Relaxed structures from a DFT study of these cases:
- an O vacancy with added N near the interface of amorphous HfO2 on amorphous In3GaZn2O8
- an O vacancy near the interface of amorphous HfO2 on amorphous In3GaZn2O8

They can include metastable forms and reference structures, such as a clean host or a free molecule. Learned potentials proposed many of the starting structures, and made any amorphous part.

A periodic cell (Ga10Hf40In30NO159Zn20, charge +1), relaxed in r2SCAN:
260
Lattice="11 0 0 0 11 0 0 0 26.6804" pbc="T T T"
O 4.335 5.706 0.329
In 1.723 9.239 0.255
O 5.051 10.987 0.518
Ga 0.843 4.068 0.726
O 3.468 8.24 0.733
In 9.626 1.82 0.941
O 10.518 5.385 0.914
Zn 5.074 1.862 1.051
O 0.392 7.783 1.126
O 6.984 5.279 1.446
Zn 6.912 7.394 1.421
O 7.426 9.63 1.469
O 8.855 7.325 1.626
In 9.633 9.387 1.787
O 0.57 2.607 1.898
O 0.729 10.197 1.919
In 1.885 0.946 1.986
O 1.932 5.005 2.026
In 4.86 9.489 1.968
In 3.662 6.476 2.108
Zn 7.232 0.398 2.254
In 8.871 5.245 2.333
O 3.564 2.168 2.389
Ga 0.735 6.445 2.387
O 9.242 0.397 2.481
Zn 5.909 4.093 2.474
O 6.379 2.24 2.56
O 9.122 3.187 2.789
O 5.386 7.585 2.76
O 3.15 10.414 2.973
Zn 3.019 3.772 3.332
O 2.124 7.309 3.299
O 4.588 5.002 3.507
O 5.833 10.672 3.55
O 10.529 5.875 3.654
In 1.575 9.226 3.736
Zn 4.34 0.891 3.763
In 10.987 3.457 3.937
O 10.296 9.099 3.891
Zn 7.734 2.392 3.997
O 0.688 1.332 4.212
O 7.907 5.617 4.262
In 9.99 0.136 4.521
In 5.805 6.571 4.649
In 9.252 7.381 4.62
O 1.883 3.822 4.914
O 7.292 8.087 4.894
O 8.067 0.689 4.995
O 3.607 1.414 5.417
In 6.683 9.953 5.354
O 7.157 3.071 5.738
O 9.883 3.807 5.662
O 3.921 6.914 5.76
O 1.841 9.17 5.81
Ga 8.122 4.654 5.889
In 1.633 1.477 6.09
In 2.722 5.249 6.236
O 6.317 5.466 6.367
O 4.764 9.716 6.384
O 10.789 0.151 6.535
O 9.913 7.949 6.497
Ga 3.379 8.468 6.576
Ga 4.262 0.442 6.855
Zn 5.563 3.527 6.885
Zn 0.279 9.234 6.993
In 7.726 1.392 7.068
O 7.565 10.304 7.215
O 5.627 1.515 7.363
O 3.897 4.205 7.544
O 8.767 5.346 7.549
O 1.145 5.705 7.479
In 10.694 4.179 7.596
O 2.668 0.428 7.76
O 0.975 2.465 7.867
Ga 9.022 7.184 7.87
Zn 6.315 6.24 8.045
O 9.169 2.425 8.118
O 2.975 8.177 8.4
In 10.604 0.853 8.511
O 7.427 7.733 8.587
O 6.402 3.724 8.839
Zn 1.622 6.763 9.027
O 0.43 9.779 8.955
In 6.838 9.741 9.082
O 10.197 7.191 9.237
Zn 2.252 2.136 9.311
Zn 5.604 1.506 9.394
In 2.672 10.033 9.391
O 7.365 0.796 9.556
In 8.266 3.786 9.614
In 4.487 4.444 9.599
O 4.804 10.598 9.581
O 10.367 4.345 9.724
O 5.655 6.202 9.835
O 4.074 2.471 9.9
O 2.958 5.813 10.224
Ga 10.613 8.765 10.379
O 8.738 9.64 10.426
O 10.424 1.117 10.517
O 2.311 0.61 10.67
Ga 10.266 5.996 10.716
In 4.235 7.39 10.806
O 0.88 7.317 10.885
O 5.983 8.816 10.882
O 1.733 3.096 11.117
In 7.255 7.167 11.134
O 8.426 5.472 11.169
In 8.481 0.692 11.283
N 8.917 8.458 11.407
O 3.243 9.096 11.44
O 8.53 2.832 11.532
Ga 4.905 10.21 11.534
In 10.691 3.021 11.55
Zn 0.876 0.425 11.923
In 3.577 2.003 11.932
In 2.14 4.941 12.019
O 0.177 9.671 12.046
O 4.118 4.097 12.092
O 5.413 0.916 12.202
O 10.964 5.114 12.223
O 5.51 6.762 12.527
In 1.534 8.25 12.747
Zn 8.179 4.256 12.851
O 8.09 10.947 13.143
O 10.819 1.556 13.16
Ga 5.059 5.127 13.253
O 2.621 6.53 13.347
O 2.564 0.977 13.512
In 9.46 9.073 13.467
O 5.097 9.809 13.5
O 6.514 4.136 13.745
O 10.793 7.405 13.767
O 1.37 3.943 13.938
Zn 5.955 8.08 13.967
O 7.844 7.883 14.128
Hf 6.272 0.385 14.214
O 9.346 4.418 14.39
Hf 0.047 5.561 14.38
Zn 3.362 10.339 14.402
Hf 1.237 2.152 14.624
Zn 9.653 0.716 14.75
O 2.256 8.735 14.73
O 5.201 1.944 15.041
O 4.372 5.243 14.991
O 10.791 10.124 15.112
Hf 3.153 6.916 15.364
O 7.882 0.334 15.541
Zn 8.298 6.766 15.575
O 4.914 7.915 15.611
O 10.524 2.239 15.726
Hf 5.863 3.883 15.724
O 1.504 5.838 15.9
O 5.441 10.634 15.998
O 2.486 2.538 16.184
O 9.99 5.926 16.216
O 2.692 10.945 16.179
O 7.533 2.79 16.347
O 6.979 5.445 16.335
Hf 9.303 3.815 16.427
Hf 1.161 9.601 16.557
Hf 4.215 1.227 16.77
O 7.579 7.914 17.079
Hf 5.743 8.915 17.17
O 4.72 3.375 17.306
O 2.381 7.869 17.268
Hf 7.77 0.968 17.402
O 10.682 8.222 17.427
O 0.109 4.098 17.593
Hf 0.593 6.397 17.68
O 9.416 10.68 17.714
Hf 1.981 3.334 17.918
O 5.875 1.234 18.232
O 9.263 2.101 18.238
O 8.613 4.638 18.185
Hf 7.057 5.996 18.314
O 5.199 7.368 18.36
Hf 8.955 8.801 18.372
O 1.174 10.617 18.404
O 4.386 9.899 18.468
O 7.132 10.022 18.469
O 3.324 1.879 18.621
O 2.16 5.178 18.732
O 0.88 2.113 19.124
Hf 10.467 0.538 19.227
O 5.953 4.799 19.325
Hf 3.521 8.143 19.329
Hf 5.213 2.975 19.39
Hf 10.022 3.672 19.455
O 10.64 5.84 19.518
O 8.286 7.158 19.5
O 1.425 7.694 19.732
Hf 2.46 0.642 20.027
O 9.942 9.454 20.037
Hf 5.839 10.671 20.008
O 6.815 2.387 20.43
O 4.474 1.022 20.676
O 9.798 1.934 20.715
O 8.68 4.489 20.738
Hf 1.496 5.77 20.658
O 3.579 6.583 20.652
O 2.67 9.685 20.704
O 5.033 9.014 20.86
O 0.612 0.158 20.989
O 0.475 3.971 21.039
O 4.279 3.665 21.108
Hf 9.256 6.34 21.154
Hf 0.661 9.053 21.188
O 7.276 10.626 21.356
O 2.28 1.889 21.673
O 0.073 6.96 21.892
Hf 7.439 3.431 21.951
Hf 0.308 2.117 22.066
O 7.991 7.615 22.09
Hf 4.385 5.471 22.18
O 6.399 5.172 22.374
O 2.246 5.618 22.543
Hf 4.118 2.119 22.616
Hf 3.883 9.1 22.563
Hf 8.179 9.53 22.655
O 1.941 8.543 22.811
O 10.195 9.388 22.805
O 8.849 5.39 23.096
O 4.181 10.998 23.09
O 6.159 2.318 23.221
O 8.844 2.613 23.267
O 4.799 7.347 23.258
O 4.021 4.03 23.595
O 0.589 0.651 23.721
O 0.412 3.223 23.799
Hf 7.235 6.58 23.796
Hf 1.338 6.851 23.829
O 7.257 8.646 24.263
O 8.591 10.922 24.258
O 3.194 1.81 24.531
Hf 9.709 4.183 24.52
Hf 7.488 1.708 24.684
Hf 10.486 10.233 24.689
O 6.112 0.179 24.927
O 10.912 5.891 24.906
O 3.724 9.173 24.853
O 5.736 5.768 24.994
O 2.793 6.286 25.056
Hf 4.109 0.096 25.241
O 0.571 8.486 25.241
Hf 1.163 1.877 25.259
O 8.044 3.502 25.503
O 8.37 6.278 25.516
Hf 3.873 4.289 25.568
Hf 4.472 7.363 25.591
Hf 7.269 9.877 26.072
O 10.835 0.552 26.204
O 10.597 3.116 26.188
O 9.279 9.134 26.221
O 5.313 3.11 26.308
O 2.174 3.497 26.265
Zn 6.766 4.695 26.306
Hf 10.02 7.096 26.347
O 2.379 0.3 26.503
O 6.032 8.271 26.558
O 7.905 0.958 26.658

A periodic cell (Ga10Hf40In30NO159Zn20, charge +4, net moment 1 μB), relaxed in r2SCAN:
260
Lattice="11 0 0 0 11 0 0 0 26.6804" pbc="T T T"
O 4.375 5.702 0.328
In 1.749 9.236 0.261
O 5.08 10.985 0.513
Ga 0.867 4.066 0.727
O 3.494 8.236 0.744
In 9.651 1.817 0.933
O 10.548 5.383 0.922
Zn 5.087 1.856 1.038
O 0.437 7.775 1.154
Zn 6.944 7.394 1.412
O 7.006 5.281 1.455
O 7.442 9.626 1.479
O 8.886 7.323 1.631
In 9.655 9.374 1.795
O 0.593 2.61 1.903
O 0.749 10.196 1.936
In 1.91 0.948 1.967
O 1.971 5.008 2.022
In 4.889 9.486 1.959
In 3.696 6.478 2.099
Zn 7.249 0.406 2.234
In 8.902 5.246 2.327
O 3.584 2.173 2.389
Zn 5.904 4.083 2.439
Ga 0.785 6.44 2.409
O 9.265 0.387 2.464
O 6.383 2.232 2.561
O 9.147 3.191 2.8
O 5.421 7.584 2.775
O 3.174 10.416 2.972
Zn 3.032 3.776 3.32
O 2.183 7.277 3.37
O 4.612 5.011 3.525
O 5.839 10.667 3.558
O 10.573 5.864 3.668
In 1.612 9.213 3.716
Zn 4.358 0.905 3.754
In 0.004 3.486 3.941
O 10.339 9.093 3.939
Zn 7.741 2.416 3.976
O 0.691 1.377 4.229
O 7.974 5.617 4.277
In 10.012 0.157 4.479
In 5.917 6.519 4.585
In 9.312 7.367 4.654
O 1.913 3.855 4.923
O 7.343 8.07 4.949
O 8.082 0.695 4.951
In 6.715 9.949 5.313
O 3.603 1.399 5.417
O 7.182 3.075 5.739
O 9.906 3.84 5.689
O 1.876 9.139 5.813
Ga 8.147 4.659 5.922
In 1.624 1.467 6.094
O 4.154 6.921 6.098
In 2.765 5.261 6.216
O 6.376 5.441 6.354
O 10.774 0.144 6.524
O 9.912 7.856 6.603
Ga 3.4 8.526 6.636
O 4.847 9.736 6.577
Ga 4.262 0.496 6.873
Zn 5.62 3.558 6.934
Zn 0.245 9.229 6.907
In 7.748 1.393 6.988
O 7.614 10.309 7.178
O 5.659 1.52 7.384
O 1.175 5.736 7.467
In 10.731 4.205 7.585
O 3.948 4.269 7.56
O 8.775 5.318 7.642
Zn 5.682 6.553 7.708
O 2.654 0.427 7.761
O 0.94 2.457 7.875
Ga 8.834 7.179 7.885
O 9.118 2.424 8.135
O 7.16 7.754 8.432
In 10.538 0.869 8.492
O 2.99 8.193 8.452
In 6.498 9.775 8.832
O 0.383 9.79 8.887
O 6.357 3.58 9.003
Zn 1.766 6.686 9.001
Zn 2.197 2.094 9.314
Zn 5.681 1.612 9.416
In 2.653 10.04 9.398
In 8.275 3.878 9.542
O 7.31 0.61 9.604
In 4.444 4.388 9.642
O 5.444 6.235 9.621
O 9.591 7.357 9.574
O 4.71 10.656 9.636
O 10.383 4.386 9.716
O 4.012 2.402 9.883
Ga 10.682 8.779 10.248
O 2.905 5.75 10.302
O 10.293 1.059 10.518
O 2.174 0.561 10.685
Ga 10.262 5.976 10.73
In 7.123 7.051 10.677
O 0.791 7.296 10.705
O 5.936 8.769 10.742
O 8.73 9.548 10.683
In 4.155 7.335 10.907
O 1.705 3.047 11.13
O 8.38 5.542 11.198
In 8.324 0.836 11.337
O 8.523 2.925 11.508
O 3.194 9.08 11.458
Ga 4.941 10.177 11.532
In 10.675 2.996 11.551
N 8.446 8.715 11.588
Zn 0.706 0.335 11.869
In 3.559 1.926 11.902
O 0.001 9.527 12.001
O 4.155 4.035 12.077
In 2.155 4.842 12.09
O 5.465 0.911 12.193
O 10.964 5.104 12.228
O 5.567 6.704 12.441
In 1.512 8.223 12.707
Zn 8.161 4.327 12.859
O 10.837 1.519 13.152
Ga 5.087 5.094 13.233
O 8.137 10.995 13.193
O 2.656 6.542 13.266
O 5.155 9.768 13.436
O 2.639 0.95 13.528
O 10.791 7.368 13.724
In 9.523 9.069 13.738
O 6.546 4.17 13.816
Zn 6.006 8.027 13.904
O 1.361 3.905 13.956
Hf 6.251 0.411 14.218
O 7.888 7.909 14.216
O 9.386 4.321 14.382
Hf 0.039 5.523 14.381
Zn 3.413 10.287 14.408
Hf 1.288 2.079 14.614
Zn 9.596 0.753 14.72
O 2.243 8.732 14.673
O 4.346 5.245 14.947
O 5.235 1.98 15.08
O 10.758 10.135 15.124
Hf 3.157 6.937 15.321
O 7.821 0.404 15.585
O 4.926 7.915 15.57
O 10.565 2.158 15.728
Zn 8.258 6.742 15.66
Hf 5.833 3.934 15.782
O 1.486 5.881 15.86
O 5.324 10.614 15.905
O 2.632 10.973 16.139
O 2.495 2.553 16.169
O 9.955 5.872 16.23
O 7.545 2.891 16.433
Hf 9.401 3.72 16.39
O 6.859 5.537 16.419
Hf 1.175 9.604 16.596
Hf 4.177 1.241 16.753
O 7.554 7.993 17.076
Hf 5.712 8.977 17.132
O 2.376 7.904 17.232
O 4.635 3.436 17.338
O 10.663 8.222 17.41
Hf 7.768 1.02 17.453
O 0.156 4.099 17.575
Hf 0.621 6.412 17.681
O 9.408 10.727 17.737
Hf 2.049 3.358 17.916
O 5.844 1.249 18.167
O 9.284 2.179 18.233
O 8.666 4.708 18.154
Hf 6.891 6.16 18.349
O 5.199 7.393 18.351
Hf 8.953 8.832 18.375
O 4.374 9.908 18.443
O 1.18 10.61 18.409
O 7.114 10.067 18.456
O 3.324 1.853 18.611
O 2.175 5.217 18.711
O 0.904 2.132 19.113
Hf 10.491 0.55 19.243
O 6.071 4.733 19.308
Hf 5.215 2.939 19.398
Hf 3.508 8.175 19.365
Hf 10.145 3.664 19.491
O 10.638 5.828 19.484
O 8.282 7.163 19.475
O 1.434 7.698 19.709
Hf 2.475 0.648 20.049
O 9.952 9.468 20.031
Hf 5.852 10.668 20.027
O 6.84 2.319 20.387
O 3.604 6.581 20.639
O 4.486 1.03 20.665
O 9.838 1.94 20.717
O 8.714 4.454 20.695
Hf 1.526 5.786 20.668
O 2.672 9.686 20.706
O 5.026 9.01 20.841
O 0.626 0.157 20.995
O 0.532 3.974 21.041
O 4.312 3.67 21.095
Hf 9.26 6.32 21.147
Hf 0.659 9.053 21.204
O 7.282 10.601 21.365
O 2.298 1.891 21.683
Hf 7.469 3.395 21.914
O 0.085 6.951 21.856
Hf 0.33 2.098 22.106
O 8.009 7.605 22.076
Hf 4.419 5.474 22.196
O 6.437 5.152 22.351
O 2.275 5.628 22.54
Hf 4.142 2.122 22.63
Hf 3.893 9.096 22.583
Hf 8.2 9.515 22.668
O 1.954 8.535 22.808
O 10.219 9.376 22.809
O 8.891 5.381 23.065
O 4.197 10.998 23.083
O 6.187 2.305 23.193
O 8.87 2.608 23.248
O 4.821 7.343 23.246
O 4.051 4.029 23.593
O 0.611 0.648 23.725
O 0.441 3.225 23.807
Hf 7.276 6.56 23.793
Hf 1.369 6.843 23.849
O 7.292 8.622 24.271
O 8.619 10.911 24.262
O 3.226 1.811 24.538
Hf 9.729 4.186 24.523
Hf 7.513 1.7 24.673
Hf 10.51 10.224 24.703
O 3.752 9.165 24.846
O 6.138 0.169 24.918
O 10.947 5.881 24.911
O 5.771 5.768 24.984
O 2.825 6.279 25.061
Hf 4.138 0.091 25.241
Hf 1.19 1.876 25.269
O 0.598 8.474 25.253
O 8.062 3.493 25.489
O 8.421 6.245 25.504
Hf 3.894 4.284 25.573
Hf 4.51 7.357 25.59
Hf 7.298 9.875 26.076
O 10.866 0.544 26.21
O 10.619 3.114 26.188
O 9.307 9.126 26.233
O 5.341 3.116 26.314
O 2.201 3.489 26.274
Zn 6.795 4.69 26.308
Hf 10.057 7.086 26.357
O 2.407 0.292 26.506
O 6.054 8.273 26.565
O 7.928 0.953 26.654

A periodic cell (Ga10Hf40In30NO159Zn20, charge +3), relaxed in r2SCAN:
260
Lattice="11 0 0 0 11 0 0 0 26.6804" pbc="T T T"
In 1.73 9.246 0.25
O 4.353 5.713 0.339
O 5.061 0.004 0.517
Ga 0.853 4.078 0.724
O 3.473 8.248 0.747
In 9.645 1.827 0.928
O 10.538 5.402 0.933
Zn 5.079 1.876 1.03
O 0.402 7.802 1.15
Zn 6.927 7.403 1.406
O 6.994 5.29 1.458
O 7.432 9.636 1.472
O 8.867 7.334 1.638
In 9.639 9.386 1.793
In 1.905 0.961 1.947
O 0.577 2.618 1.899
O 0.734 10.215 1.931
O 1.946 5.013 2.032
In 4.882 9.497 1.954
In 3.676 6.492 2.109
Zn 7.238 0.426 2.206
In 8.882 5.264 2.34
O 3.573 2.188 2.373
Zn 5.888 4.101 2.443
Ga 0.751 6.452 2.393
O 9.25 0.404 2.467
O 6.365 2.249 2.57
O 9.132 3.208 2.81
O 5.41 7.597 2.769
O 3.172 10.439 2.961
Zn 3.018 3.784 3.309
O 2.144 7.299 3.336
O 4.594 5.015 3.525
O 5.849 10.681 3.546
Zn 4.369 0.923 3.732
O 10.552 5.883 3.674
In 1.603 9.235 3.695
In 10.992 3.496 3.935
O 10.318 9.109 3.94
Zn 7.724 2.427 3.982
O 0.688 1.386 4.221
O 7.944 5.638 4.292
In 10.008 0.173 4.477
In 5.868 6.562 4.609
In 9.296 7.385 4.668
O 1.902 3.827 4.926
O 8.082 0.715 4.97
O 7.333 8.086 4.967
In 6.715 9.971 5.318
O 3.643 1.446 5.402
O 9.899 3.872 5.69
O 7.181 3.101 5.751
O 4.032 6.928 5.838
O 1.888 9.199 5.778
Ga 8.143 4.687 5.929
In 1.657 1.51 6.065
In 2.786 5.258 6.181
O 6.349 5.468 6.372
O 10.78 0.173 6.519
Ga 3.415 8.503 6.548
O 4.831 9.739 6.476
O 9.942 7.884 6.609
Ga 4.288 0.49 6.837
Zn 5.597 3.537 6.917
Zn 0.279 9.26 6.872
In 7.763 1.409 7.003
O 7.604 10.323 7.2
O 5.675 1.515 7.383
O 1.197 5.74 7.439
In 10.753 4.215 7.572
O 3.95 4.274 7.563
O 2.688 0.456 7.737
O 8.782 5.367 7.653
O 0.974 2.476 7.857
Zn 6.003 6.426 7.899
Ga 8.932 7.22 7.945
O 9.145 2.443 8.132
O 3.034 8.181 8.374
In 10.581 0.893 8.481
O 7.274 7.774 8.536
O 0.464 9.795 8.842
In 6.599 9.766 8.922
O 6.399 3.583 8.967
Zn 1.877 6.642 8.96
Zn 2.249 2.087 9.286
In 2.73 10.035 9.339
Zn 5.708 1.589 9.419
In 8.309 3.894 9.551
In 4.495 4.371 9.646
O 9.695 7.432 9.635
O 4.77 10.639 9.609
O 7.354 0.635 9.654
O 10.427 4.403 9.692
O 5.56 6.193 9.739
O 4.058 2.393 9.888
Ga 10.919 8.736 10.213
O 2.984 5.73 10.292
O 10.353 1.06 10.5
O 2.225 0.545 10.643
Ga 10.326 5.971 10.73
O 0.924 7.231 10.695
O 5.918 8.761 10.812
O 8.523 9.587 10.765
In 7.174 7.069 10.886
In 4.196 7.315 10.953
O 1.743 3.048 11.098
O 8.455 5.517 11.191
In 8.411 0.861 11.375
O 3.201 9.069 11.43
O 8.577 2.937 11.492
Ga 4.915 10.174 11.545
In 10.726 2.99 11.556
N 8.498 8.712 11.629
Zn 0.788 0.34 11.88
In 3.555 1.917 11.913
O 0.073 9.519 11.915
O 4.16 4.017 12.084
In 2.181 4.836 12.091
O 5.425 0.887 12.201
O 0.01 5.09 12.218
O 5.588 6.681 12.496
In 1.552 8.221 12.732
Zn 8.186 4.307 12.862
O 10.832 1.498 13.127
O 8.122 0.069 13.225
Ga 5.094 5.06 13.248
O 2.71 6.535 13.259
O 2.574 0.908 13.499
O 5.137 9.745 13.451
O 10.814 7.351 13.675
In 9.53 9.056 13.693
O 6.542 4.082 13.757
O 1.349 3.861 13.946
Zn 5.989 8.021 13.948
Hf 6.223 0.371 14.245
O 7.878 7.886 14.163
O 9.369 4.362 14.385
Hf 0.05 5.504 14.385
Zn 3.405 10.297 14.454
Hf 1.243 2.045 14.652
O 2.261 8.714 14.687
Zn 9.542 0.73 14.763
O 4.367 5.213 14.959
O 5.183 1.932 15.055
O 10.748 10.114 15.094
Hf 3.167 6.91 15.341
O 7.769 0.214 15.623
Zn 8.281 6.743 15.617
O 4.936 7.872 15.587
O 10.5 2.171 15.707
Hf 5.857 3.864 15.74
O 1.507 5.843 15.86
O 5.238 10.578 15.921
O 2.556 0.013 16.137
O 2.478 2.575 16.18
O 9.992 5.913 16.188
O 7.536 2.752 16.326
O 6.965 5.429 16.337
Hf 9.3 3.783 16.439
Hf 1.15 9.589 16.615
Hf 4.159 1.232 16.773
O 7.568 7.91 17.082
O 2.357 7.898 17.223
Hf 5.725 8.914 17.162
O 4.707 3.369 17.31
Hf 7.761 0.971 17.445
O 10.655 8.212 17.421
O 0.112 4.092 17.569
Hf 0.585 6.389 17.669
O 9.41 10.684 17.735
Hf 1.98 3.345 17.928
O 5.849 1.215 18.2
O 9.275 2.12 18.226
O 8.611 4.642 18.168
Hf 7.046 5.994 18.323
O 5.186 7.373 18.338
Hf 8.936 8.802 18.39
O 1.164 10.591 18.423
O 4.367 9.899 18.453
O 7.11 10.016 18.462
O 3.309 1.872 18.62
O 2.153 5.199 18.708
O 0.877 2.109 19.119
Hf 10.463 0.548 19.242
O 5.947 4.79 19.322
Hf 5.207 2.962 19.393
Hf 3.529 8.151 19.361
Hf 10.023 3.684 19.459
O 10.64 5.848 19.501
O 8.27 7.156 19.504
O 1.44 7.704 19.724
Hf 2.455 0.649 20.049
O 9.937 9.447 20.046
Hf 5.824 10.661 20.011
O 6.827 2.368 20.395
O 3.586 6.567 20.645
O 4.472 1.025 20.673
O 9.79 1.947 20.712
O 8.677 4.5 20.732
Hf 1.5 5.78 20.657
O 2.666 9.697 20.72
O 5.014 8.999 20.848
O 0.602 0.167 20.997
O 0.481 3.978 21.025
O 4.293 3.66 21.112
Hf 9.257 6.35 21.16
Hf 0.659 9.056 21.196
O 7.265 10.614 21.349
O 2.278 1.897 21.681
Hf 7.439 3.417 21.931
O 0.082 6.966 21.879
Hf 0.302 2.126 22.072
O 7.99 7.624 22.089
Hf 4.397 5.471 22.185
O 6.412 5.166 22.376
O 2.252 5.621 22.541
Hf 4.121 2.124 22.624
Hf 3.877 9.102 22.579
Hf 8.181 9.536 22.66
O 1.941 8.544 22.82
O 10.197 9.39 22.811
O 4.188 0.001 23.09
O 8.87 5.413 23.094
O 6.167 2.315 23.208
O 8.847 2.625 23.257
O 4.8 7.35 23.256
O 4.03 4.034 23.599
O 0.589 0.661 23.719
O 0.419 3.236 23.796
Hf 7.248 6.582 23.797
Hf 1.349 6.846 23.835
O 7.265 8.648 24.269
O 8.597 10.931 24.266
O 3.203 1.814 24.536
Hf 9.714 4.195 24.517
Hf 7.492 1.719 24.682
Hf 10.494 10.24 24.691
O 6.121 0.186 24.927
O 10.924 5.894 24.917
O 3.727 9.177 24.856
O 5.747 5.78 24.997
O 2.804 6.287 25.064
Hf 4.12 0.1 25.24
O 0.576 8.487 25.249
Hf 1.171 1.89 25.252
O 8.055 3.508 25.502
O 8.383 6.282 25.525
Hf 3.882 4.299 25.572
Hf 4.482 7.368 25.591
Hf 7.282 9.883 26.069
O 10.848 0.563 26.205
O 10.608 3.133 26.187
O 9.29 9.142 26.23
O 5.335 3.128 26.305
O 2.189 3.499 26.273
Zn 6.787 4.712 26.307
Hf 10.034 7.104 26.351
O 2.389 0.301 26.504
O 6.031 8.289 26.566
O 7.907 0.97 26.67
